Relaxed structures from a DFT study of these cases:
- a regular Si-Si bond with added H near the interface of SiO2 on Si(001)
- a regular Si-Si bond near the interface of SiO2 on Si(001)

They can include metastable forms and reference structures, such as a clean host or a free molecule. Learned potentials proposed many of the starting structures, and made any amorphous part.

A periodic cell (H7O86Si166, net moment 1 μB), relaxed in r2SCAN:
259
Lattice="12.1738 0 0 0 12.1738 0 -0.3008 0.1299 29.8115" pbc="T T T"
H 10.379 3.744 0.039
O 5.985 6.105 0.102
Si 9.347 11.304 0.113
O 3.732 1.335 0.24
Si 2.482 8.956 0.39
O 10.387 10.094 0.395
Si 2.194 0.887 0.568
Si 5.203 1.93 0.608
Si 4.498 5.574 0.625
Si 11.751 7.708 0.614
Si 7.115 10.603 0.633
Si 7.469 6.645 0.684
Si 9.228 3.207 0.806
Si 0.766 4.24 0.805
O 9.977 0.267 1.071
Si 2.317 10.968 1.689
Si 3.527 7.356 1.819
Si 6.117 0.141 1.883
Si 7.209 8.623 1.93
Si 10.894 9.471 1.858
Si 4.835 3.741 2.036
Si 8.359 4.968 2.042
Si -0.004 5.972 2.038
Si 1.231 2.407 2.057
Si 9.711 1.434 2.192
Si 0.499 10.436 3.148
Si 4.19 11.596 3.133
Si 5.333 8.034 3.235
Si 10.256 5.53 3.336
Si 1.8 6.729 3.317
Si 9.056 9.126 3.306
Si 7.827 0.735 3.397
Si 11.59 1.859 3.449
Si 3.012 3.125 3.385
Si 6.616 4.302 3.43
Si 3.605 1.219 4.616
Si 5.986 6.206 4.648
Si 1.141 8.615 4.58
Si 4.768 9.837 4.619
Si 8.456 10.999 4.644
Si 10.893 3.72 4.71
Si 2.39 4.947 4.723
Si 9.674 7.351 4.709
Si -0.04 12.153 4.696
Si 7.222 2.5 4.788
Si 1.789 0.633 6.018
Si 7.824 6.757 6.035
Si 11.524 7.988 6.011
Si 2.953 9.21 5.989
Si 6.616 10.397 5.999
Si 10.275 11.589 6.03
Si 5.378 1.843 6.057
Si 9.078 3.098 6.081
Si 0.546 4.339 6.052
Si 4.21 5.56 6.058
Si 9.686 1.252 7.397
Si 1.158 2.48 7.368
Si 4.797 3.7 7.391
Si 8.443 4.932 7.409
Si -0.058 6.165 7.394
Si 3.577 7.391 7.386
Si 7.226 8.581 7.393
Si 10.884 9.78 7.405
Si 2.371 11.004 7.398
Si 6.019 12.204 7.401
Si 7.85 0.656 8.748
Si 11.509 1.88 8.744
Si 2.972 3.1 8.743
Si 10.285 5.544 8.748
Si 6.618 4.3 8.763
Si 1.765 6.756 8.754
Si 5.409 7.965 8.763
Si 9.055 9.168 8.768
Si 0.537 10.412 8.756
Si 4.19 11.601 8.76
Si -0.064 0.073 10.118
Si 3.578 1.272 10.102
Si 7.25 2.482 10.117
Si 10.91 3.714 10.108
Si 2.385 4.923 10.112
Si 6.002 6.12 10.135
Si 9.65 7.327 10.134
Si 1.132 8.573 10.1
Si 4.801 9.787 10.121
Si 8.454 11.014 10.111
Si 2.962 9.157 11.447
Si 1.759 0.679 11.485
Si 5.409 1.869 11.454
Si 9.077 3.123 11.472
Si 0.581 4.297 11.475
Si 4.183 5.517 11.522
Si 7.83 6.701 11.512
Si 11.489 7.945 11.463
Si 6.624 10.417 11.469
Si 10.275 11.643 11.465
Si 6.009 0.071 12.836
Si 9.692 1.316 12.829
Si -0.022 6.119 12.816
Si 7.201 8.568 12.796
Si 10.845 9.784 12.777
Si 2.347 10.979 12.775
Si 1.198 2.502 12.895
Si 4.821 3.66 12.856
Si 8.459 4.884 12.925
Si 3.543 7.366 12.861
Si 9.003 9.215 14.13
Si 0.515 10.338 14.097
Si 4.154 11.57 14.141
Si 7.842 0.765 14.172
Si 11.509 1.919 14.217
Si 10.37 5.527 14.195
Si 5.386 7.996 14.174
Si 3.063 3.028 14.292
Si 6.593 4.243 14.289
Si 1.748 6.713 14.259
Si 9.735 7.417 15.445
Si 8.382 11.082 15.448
Si -0.088 12.168 15.423
Si 5.989 6.18 15.5
Si 3.602 1.118 15.638
Si 10.936 3.725 15.647
Si 2.516 4.905 15.611
Si 1.064 8.561 15.571
Si 4.788 9.799 15.561
Si 7.164 2.408 15.762
Si 7.958 6.605 16.66
Si 10.294 11.456 16.731
Si 1.783 0.12 16.815
Si 2.844 9.371 16.832
Si 6.456 10.94 16.793
Si 8.904 3.569 16.903
Si 0.695 4.336 16.939
Si 11.263 8.479 16.9
Si 5.55 1.06 17.011
Si 4.317 5.588 17.026
O 8.307 5.08 17.146
O 10.747 9.976 17.27
O 2.335 10.841 17.336
O 0.408 5.796 17.603
H 4.807 4.364 17.73
H 10.052 0.172 17.898
O 7.862 7.641 17.918
O 1.26 0.782 18.209
O 1.053 3.37 18.21
O 3.082 8.443 18.178
O 6.901 10.173 18.191
O 9.25 3.119 18.443
O 11.36 7.86 18.41
Si 4.155 7.315 18.664
Si 7.043 8.687 18.827
Si 11.725 6.359 18.851
O 10.384 5.486 19.005
O 5.551 8.085 18.975
Si 1.591 2.106 19.059
Si 4.614 1.347 19.212
O 3.203 2.191 19.246
Si 9.688 4.163 19.614
O 4.339 12.019 19.811
O 3.728 6.726 20.14
O 5.621 2.14 20.205
O 0.444 6.337 20.177
O 7.849 8.811 20.218
O 0.801 1.989 20.468
O 10.784 3.434 20.514
O 8.419 4.646 20.461
H 2.151 10.983 20.578
O 6.079 5.707 20.807
O 10.598 0.881 21.121
O 7.999 1.452 21.059
H 2.41 7.967 21.127
O 8.751 11.133 21.13
Si 3.475 11.375 21.051
Si 11.547 2.202 21.195
Si 4.715 6.355 21.393
Si 6.558 2.017 21.517
Si 7.277 4.916 21.547
Si 8.142 9.694 21.543
Si 9.122 0.44 21.637
Si 0.547 6.921 21.677
O 4.225 10.087 21.683
O 1.729 8.012 21.807
O 6.746 3.501 22.134
O 11.321 7.618 22.067
O 3.348 0.328 22.211
O 5.09 7.696 22.203
O 3.997 5.246 22.318
O 6.74 9.831 22.324
O 9.203 9.013 22.532
O 5.867 1.056 22.637
O 0.776 5.638 22.637
Si 5.258 9.255 22.594
O 11.774 2.63 22.739
O 7.771 5.824 22.796
O 3.903 2.674 23.122
Si 4.338 1.126 23.202
O 9.965 4.552 23.219
Si 10.397 8.21 23.237
O 9.033 0.548 23.251
Si 3.877 4.214 23.559
Si 10.999 3.493 23.87
Si 8.953 5.628 23.886
O 9.741 7.016 24.126
Si 1.081 5.278 24.174
O 11.3 9.126 24.23
O 5.011 9.413 24.197
O 2.457 4.462 24.274
O 11.277 0.209 24.482
Si 9.833 0.922 24.594
O 5.055 4.477 24.647
O 4.236 0.475 24.689
O -0.089 4.307 24.749
O 10.1 2.505 24.775
O 1.157 6.645 25.017
O 1.693 11.99 24.966
O 4.848 7.019 25.105
O 8.393 5.074 25.291
Si 5.464 8.474 25.444
O 7.091 8.443 25.601
Si 0.217 12.144 25.614
Si 4.956 5.582 25.828
Si 11.198 9.358 25.84
Si 3.086 12.26 25.764
O 9.006 0.429 25.868
O 9.607 9.409 26.108
O -0.228 10.73 26.311
Si 1.135 7.349 26.469
O 2.284 8.488 26.498
O 0.307 1.306 26.57
O 11.883 8.112 26.634
Si 8.091 9.228 26.618
O 3.657 5.231 26.696
O 3.341 10.964 26.687
O 2.897 1.338 26.785
Si 7.755 5.038 26.769
O 6.268 5.668 26.756
O 7.448 10.7 26.803
O 4.842 8.928 26.874
Si 8.18 12.099 27.14
Si 3.349 9.449 27.241
O 7.516 3.521 27.264
Si 1.542 1.905 27.481
O 7.05 0.988 27.573
O 1.773 3.525 27.613
O 1.389 6.178 27.579
Si 2.497 4.987 27.78
O 8.726 5.863 27.772
O 8.186 8.453 28.029
Si 7.011 2.417 28.322
O 9.207 11.876 28.371
Si 8.757 7.139 28.804
O 3.044 9.385 28.832
O 1.192 1.229 28.918
O 5.532 2.575 28.977
H -0.083 4.246 29.249
O 3.24 5.175 29.209
H 6.051 10.511 29.187
O 10.297 7.396 29.315
O 8.014 2.449 29.575
O 0.686 8.476 29.782

A periodic cell (H7O86Si166, charge -1), relaxed in r2SCAN:
259
Lattice="12.1738 0 0 0 12.1738 0 -0.3008 0.1299 29.8115" pbc="T T T"
Si 9.335 11.249 0.047
O 8.162 1.685 0.057
O 6.016 6.083 0.138
O 3.646 1.438 0.241
Si 2.478 8.972 0.408
O 10.362 10.043 0.377
Si 2.126 0.941 0.601
Si 5.157 1.917 0.632
Si 4.515 5.562 0.647
Si 7.094 10.602 0.628
Si 7.498 6.644 0.719
Si 11.762 7.711 0.662
Si 9.998 3.693 0.786
O 10.021 0.243 0.938
Si 0.111 4.119 0.906
Si 9.264 1.619 1.425
Si 2.282 10.999 1.692
Si 3.561 7.381 1.823
Si 6.036 0.116 1.883
Si 7.221 8.637 1.936
Si 10.893 9.489 1.861
Si 1.123 2.43 2.106
Si 4.867 3.745 2.056
Si 8.554 5.047 2.067
Si 0.025 6.034 2.147
Si 4.141 11.598 3.138
Si 7.841 0.855 3.201
Si 5.355 8.063 3.241
Si 0.468 10.496 3.153
Si 11.309 1.851 3.258
Si 2.979 3.167 3.348
Si 1.855 6.781 3.348
Si 9.06 9.18 3.309
Si 6.718 4.324 3.365
Si 10.306 5.672 3.479
Si 8.482 11.132 4.535
Si 12.077 0.11 4.619
Si 3.582 1.259 4.588
Si 6.04 6.221 4.611
Si 1.151 8.678 4.578
Si 4.77 9.867 4.62
Si 7.257 2.52 4.727
Si 10.913 3.718 4.666
Si 2.411 4.973 4.732
Si 9.685 7.47 4.79
Si 6.651 10.481 5.932
Si 1.753 0.679 5.971
Si 5.393 1.878 5.997
Si 9.095 3.137 6.048
Si 0.541 4.366 6.029
Si 4.254 5.58 6.032
Si 7.828 6.808 6.049
Si 11.559 8.061 6.046
Si 2.961 9.25 5.993
Si 10.28 11.645 5.99
Si 6.025 0.077 7.367
Si 9.688 1.293 7.375
Si 1.164 2.517 7.352
Si 4.822 3.721 7.365
Si 8.452 4.959 7.392
Si -0.044 6.194 7.382
Si 3.597 7.415 7.364
Si 7.231 8.656 7.362
Si 10.892 9.856 7.402
Si 2.364 11.061 7.372
Si 7.855 0.693 8.727
Si 11.515 1.913 8.729
Si 2.988 3.128 8.719
Si 10.294 5.572 8.734
Si 1.783 6.78 8.738
Si 5.421 8.018 8.741
Si 4.194 11.643 8.731
Si 6.632 4.328 8.75
Si 9.063 9.21 8.752
Si 0.547 10.465 8.752
Si -0.056 0.115 10.117
Si 3.59 1.304 10.089
Si 7.258 2.511 10.11
Si 10.918 3.742 10.098
Si 2.4 4.947 10.098
Si 6.013 6.158 10.111
Si 9.655 7.358 10.114
Si 1.141 8.605 10.078
Si 4.801 9.828 10.103
Si 8.456 11.051 10.098
Si 5.418 1.894 11.448
Si 11.498 7.967 11.444
Si 2.967 9.185 11.432
Si 1.771 0.709 11.48
Si 9.086 3.146 11.467
Si 0.593 4.32 11.463
Si 4.197 5.545 11.507
Si 7.839 6.726 11.499
Si 6.628 10.446 11.458
Si 10.281 11.671 11.457
Si 6.014 0.093 12.835
Si 9.695 1.337 12.828
Si 4.83 3.685 12.85
Si -0.016 6.141 12.805
Si 3.549 7.39 12.847
Si 7.206 8.592 12.783
Si 10.853 9.803 12.762
Si 2.353 11.002 12.766
Si 1.206 2.527 12.892
Si 8.465 4.906 12.918
Si 9.012 9.23 14.118
Si 0.523 10.349 14.087
Si 4.159 11.582 14.139
Si 7.847 0.78 14.177
Si 11.516 1.935 14.215
Si 10.379 5.541 14.192
Si 1.755 6.729 14.249
Si 5.393 8.011 14.162
Si 3.072 3.047 14.29
Si 6.601 4.257 14.288
Si 9.741 7.433 15.439
Si 8.389 11.089 15.448
Si -0.083 12.175 15.411
Si 5.993 6.197 15.494
Si 3.603 1.129 15.638
Si 2.516 4.921 15.609
Si 1.074 8.573 15.569
Si 4.793 9.805 15.559
Si 10.938 3.735 15.653
Si 7.166 2.42 15.772
Si 7.962 6.623 16.654
Si 10.304 11.462 16.726
Si 1.783 0.118 16.807
Si 2.855 9.371 16.84
Si 6.463 10.937 16.795
Si 8.904 3.586 16.919
Si 0.701 4.336 16.944
Si 11.272 8.487 16.899
Si 5.551 1.051 17.013
Si 4.322 5.597 17.021
O 8.313 5.101 17.149
O 10.761 9.985 17.274
O 2.347 10.844 17.339
O 0.403 5.786 17.625
H 4.813 4.372 17.723
H 10.064 0.181 17.892
O 7.866 7.655 17.916
O 1.237 0.77 18.199
O 1.073 3.362 18.208
O 3.093 8.442 18.192
O 6.896 10.174 18.203
O 11.369 7.865 18.411
O 9.234 3.148 18.468
Si 4.16 7.304 18.678
Si 7.042 8.686 18.836
Si 11.722 6.365 18.864
O 10.373 5.507 19.036
O 5.556 8.072 18.993
Si 1.586 2.085 19.054
Si 4.606 1.296 19.215
O 3.197 2.14 19.247
Si 9.691 4.177 19.645
O 4.343 11.97 19.832
O 5.604 2.101 20.208
O 0.444 6.34 20.19
O 3.748 6.692 20.152
O 7.841 8.795 20.233
O 0.8 1.972 20.465
O 10.806 3.435 20.515
O 8.451 4.644 20.541
H 2.173 10.892 20.58
O 6.094 5.645 20.86
O 7.961 1.331 21.014
O 10.588 0.868 21.076
Si 3.481 11.317 21.072
Si 11.543 2.183 21.188
H 2.353 7.997 21.195
O 8.823 11.049 21.2
Si 4.725 6.31 21.412
Si 6.547 1.934 21.508
Si 9.133 0.395 21.624
Si 7.282 4.848 21.615
Si 8.148 9.63 21.583
Si 0.525 6.867 21.711
O 4.231 10.048 21.746
O 1.667 8.001 21.869
O 6.771 3.404 22.141
O 11.268 7.478 22.129
O 3.315 0.278 22.216
O 5.108 7.651 22.214
O 3.996 5.215 22.345
O 6.743 9.803 22.355
O 5.84 0.984 22.626
O 0.81 5.57 22.634
O 9.155 8.875 22.573
Si 5.272 9.2 22.639
O 11.76 2.578 22.742
O 7.722 5.703 22.922
O 3.889 2.631 23.08
O 9.053 0.585 23.224
Si 4.313 1.082 23.197
O 9.942 4.471 23.273
Si 10.348 8.085 23.3
Si 3.876 4.157 23.566
Si 11.01 3.432 23.898
Si 8.919 5.501 24.002
Si 1.095 5.23 24.183
O 9.692 6.907 24.218
O 11.268 9.026 24.249
O 5.037 9.295 24.246
O 2.463 4.405 24.294
O 11.274 0.129 24.475
Si 9.845 0.873 24.593
O 4.213 0.459 24.693
O 5.052 4.365 24.663
O 10.155 2.438 24.833
O -0.076 4.262 24.755
O 1.162 6.604 25.013
O 1.689 11.93 24.976
O 4.909 6.883 25.19
O 8.411 4.874 25.403
Si 5.483 8.358 25.502
Si 0.21 12.081 25.62
O 7.106 8.318 25.672
O 8.969 0.356 25.812
Si 3.078 12.216 25.778
Si 4.978 5.428 25.887
Si 11.186 9.29 25.858
O 9.596 9.357 26.12
O -0.23 10.663 26.309
Si 1.141 7.3 26.476
O 2.282 8.447 26.501
O 0.292 1.246 26.567
O 11.883 8.05 26.648
Si 8.084 9.185 26.646
O 3.66 5.112 26.739
O 7.389 10.646 26.716
O 3.378 10.905 26.661
O 2.869 1.274 26.815
O 6.273 5.392 26.83
Si 7.808 4.897 26.917
O 4.837 8.839 26.91
Si 8.129 12.036 27.082
Si 3.352 9.403 27.25
O 7.039 0.962 27.513
Si 1.511 1.852 27.506
O 1.747 3.471 27.645
O 1.404 6.127 27.572
O 7.731 3.454 27.655
O 8.722 5.946 27.741
Si 2.489 4.924 27.827
O 8.206 8.508 28.102
O 9.173 11.739 28.279
Si 7.08 2.235 28.53
Si 8.766 7.161 28.84
O 3.028 9.382 28.834
O 1.127 1.187 28.933
O 5.557 2.534 29.023
H 9.389 4.005 29.167
H 6.034 10.471 29.185
H 0.242 4.559 29.336
O 3.205 5.157 29.263
O 10.311 7.378 29.358
O 0.694 8.465 29.802

A periodic cell (H7O86Si166, charge -1), relaxed in r2SCAN:
259
Lattice="12.1738 0 0 0 12.1738 0 -0.3008 0.1299 29.8115" pbc="T T T"
O 0.995 8.337 0.013
O 5.716 6.392 0.11
Si 9.372 11.237 0.133
O 3.829 1.398 0.214
Si 7.41 6.278 0.379
Si 2.48 8.961 0.438
O 10.445 10.075 0.466
Si 2.281 0.938 0.552
Si 11.756 7.683 0.636
Si 7.135 10.528 0.649
Si 5.316 1.933 0.686
Si 4.375 5.627 0.656
Si 11.927 3.913 0.759
Si 9.585 3.271 0.931
O 9.921 0.264 1.061
Si 2.338 10.999 1.695
Si 7.238 8.434 1.781
Si 6.143 0.081 1.912
Si 3.475 7.369 1.905
Si 10.907 9.425 1.925
Si 1.148 2.45 1.967
Si 4.86 3.778 2.032
Si 8.472 5 2.03
Si 12.11 5.879 2.005
Si 9.695 1.38 2.238
Si 4.203 11.571 3.147
Si 5.381 8.015 3.198
Si 0.517 10.423 3.167
Si 2.968 3.163 3.307
Si 1.738 6.665 3.311
Si 8.994 9.063 3.269
Si 7.821 0.688 3.438
Si 6.687 4.304 3.384
Si 10.266 5.566 3.415
Si 11.611 1.794 3.467
Si 3.571 1.234 4.56
Si 6.011 6.189 4.624
Si 1.117 8.573 4.575
Si 4.782 9.792 4.608
Si 8.454 10.939 4.643
Si 10.903 3.69 4.709
Si 2.384 4.923 4.731
Si -0.03 12.114 4.733
Si 7.22 2.496 4.774
Si 9.662 7.372 4.754
Si 1.803 0.618 6.019
Si 5.355 1.844 6.02
Si 4.227 5.54 6.034
Si 11.516 7.993 6.038
Si 2.954 9.167 5.966
Si 6.611 10.372 6.003
Si 10.265 11.555 6.037
Si 9.078 3.079 6.076
Si 0.545 4.308 6.062
Si 7.814 6.743 6.051
Si 9.679 1.231 7.391
Si 1.162 2.457 7.379
Si 4.793 3.685 7.381
Si 8.443 4.912 7.41
Si -0.061 6.146 7.393
Si 3.583 7.362 7.375
Si 7.217 8.565 7.406
Si 10.884 9.773 7.434
Si 2.38 10.972 7.38
Si 6.003 12.199 7.374
Si 7.836 0.643 8.735
Si 11.504 1.859 8.743
Si 2.976 3.085 8.745
Si 10.283 5.527 8.75
Si 1.768 6.736 8.747
Si 4.191 11.58 8.749
Si 6.615 4.28 8.758
Si 5.402 7.946 8.768
Si 9.048 9.153 8.779
Si 0.547 10.405 8.759
Si -0.062 0.06 10.122
Si 3.579 1.252 10.096
Si 7.245 2.464 10.115
Si 10.908 3.697 10.107
Si 2.385 4.907 10.113
Si 5.999 6.1 10.134
Si 9.648 7.311 10.138
Si 1.137 8.558 10.095
Si 4.798 9.772 10.12
Si 8.443 11.004 10.108
Si 2.961 9.145 11.448
Si 1.76 0.668 11.486
Si 5.406 1.851 11.452
Si 9.074 3.108 11.47
Si 0.579 4.283 11.474
Si 4.181 5.502 11.524
Si 7.826 6.684 11.513
Si 11.491 7.933 11.46
Si 6.62 10.401 11.471
Si 10.27 11.63 11.461
Si 9.691 1.302 12.826
Si -0.023 6.108 12.814
Si 7.198 8.553 12.797
Si 10.843 9.771 12.775
Si 2.344 10.968 12.776
Si 6.005 12.228 12.838
Si 1.2 2.49 12.896
Si 4.819 3.644 12.855
Si 8.456 4.87 12.924
Si 3.544 7.354 12.861
Si 9.001 9.201 14.129
Si 0.511 10.329 14.098
Si 4.151 11.557 14.144
Si 7.84 0.751 14.169
Si 11.509 1.906 14.215
Si 10.367 5.518 14.193
Si 5.384 7.982 14.178
Si 3.064 3.016 14.295
Si 6.589 4.23 14.289
Si 1.748 6.702 14.258
Si 8.38 11.07 15.447
Si -0.088 12.158 15.427
Si 5.987 6.168 15.507
Si 9.729 7.406 15.45
Si 3.602 1.107 15.642
Si 10.938 3.716 15.64
Si 2.518 4.896 15.61
Si 1.062 8.55 15.57
Si 4.783 9.786 15.565
Si 7.162 2.395 15.757
Si 7.954 6.592 16.67
Si 10.291 11.444 16.732
Si 1.785 0.108 16.819
Si 2.839 9.357 16.836
Si 6.452 10.93 16.79
Si 8.905 3.555 16.89
Si 0.696 4.326 16.934
Si 11.262 8.468 16.899
Si 5.551 1.052 17.016
Si 4.314 5.577 17.035
O 8.306 5.064 17.148
O 10.745 9.964 17.272
O 2.333 10.827 17.341
O 0.412 5.786 17.601
H 4.803 4.352 17.739
H 10.047 0.157 17.901
O 7.851 7.62 17.936
O 1.271 0.772 18.216
O 1.059 3.36 18.205
O 3.072 8.427 18.183
O 6.9 10.161 18.187
O 9.261 3.097 18.425
O 11.36 7.849 18.41
Si 4.147 7.304 18.677
Si 11.726 6.347 18.846
Si 7.035 8.68 18.833
O 10.386 5.471 18.992
O 5.539 8.086 18.983
Si 1.597 2.1 19.059
Si 4.625 1.351 19.221
O 3.209 2.189 19.254
Si 9.683 4.149 19.594
O 4.354 12.026 19.829
O 5.635 2.149 20.21
O 0.441 6.323 20.175
O 3.719 6.725 20.16
O 7.836 8.825 20.224
O 8.395 4.633 20.41
O 0.8 1.989 20.463
O 10.771 3.424 20.506
H 2.159 11.021 20.613
O 6.069 5.728 20.791
O 8.016 1.486 21.09
H 2.429 7.962 21.104
O 8.724 11.159 21.137
Si 3.488 11.406 21.082
O 10.604 0.883 21.152
Si 11.55 2.209 21.199
Si 4.716 6.364 21.414
Si 6.568 2.047 21.529
Si 7.28 4.94 21.514
Si 8.137 9.708 21.548
Si 9.122 0.453 21.666
Si 0.56 6.935 21.663
O 4.232 10.119 21.72
O 1.725 8.048 21.757
O 6.745 3.538 22.132
O 11.335 7.628 22.058
O 3.369 0.38 22.22
O 5.082 7.712 22.213
O 6.745 9.829 22.349
O 4.03 5.253 22.361
O 9.225 9.036 22.51
O 0.824 5.665 22.63
Si 5.257 9.267 22.624
O 5.882 1.094 22.655
O 11.799 2.669 22.728
O 7.808 5.876 22.723
Si 4.357 1.153 23.236
O 3.919 2.702 23.209
O 9.983 4.583 23.181
Si 10.412 8.232 23.226
O 9.039 0.544 23.28
Si 3.897 4.249 23.629
Si 8.961 5.657 23.843
Si 11.012 3.531 23.853
O 9.751 7.039 24.108
Si 1.094 5.327 24.18
O 11.312 9.153 24.212
O 5.003 9.422 24.221
O 2.472 4.521 24.326
O 11.331 0.261 24.439
Si 9.875 0.944 24.599
O 4.271 0.451 24.699
O 10.112 2.537 24.748
O -0.086 4.355 24.734
O 5.057 4.518 24.728
O 1.153 6.71 24.995
O 1.724 12 24.96
O 8.349 5.086 25.207
O 4.82 7.051 25.178
Si 5.455 8.506 25.49
O 7.08 8.498 25.638
Si 0.243 12.168 25.595
Si 11.189 9.391 25.823
Si 3.106 12.277 25.776
O 9.123 0.438 25.908
Si 4.974 5.622 25.918
O 9.598 9.443 26.064
O -0.232 10.764 26.282
Si 1.128 7.394 26.463
O 2.281 8.528 26.517
O 0.33 1.32 26.561
O 11.877 8.153 26.622
Si 8.099 9.281 26.643
O 2.924 1.399 26.737
Si 7.811 5.101 26.734
O 3.318 11.008 26.746
O 3.712 5.255 26.84
O 6.327 5.75 26.775
O 7.483 10.773 26.813
O 4.836 8.989 26.907
O 7.558 3.577 27.194
Si 8.305 12.115 27.195
Si 3.339 9.483 27.286
Si 1.567 1.931 27.462
O 1.368 6.201 27.543
O 1.745 3.552 27.591
O 8.877 5.97 27.59
O 7.303 1.076 27.721
Si 2.456 5.011 27.825
O 8.235 8.514 28.05
Si 7.321 2.545 28.412
O 9.335 11.75 28.384
Si 8.805 7.143 28.76
O 1.283 1.221 28.89
O 3.034 9.387 28.87
O 5.9 2.587 29.207
H -0.141 4.287 29.163
H 6.069 10.538 29.189
O 3.03 5.166 29.327
O 10.34 7.437 29.288
O 8.587 2.754 29.387
H 7.062 5.052 29.452
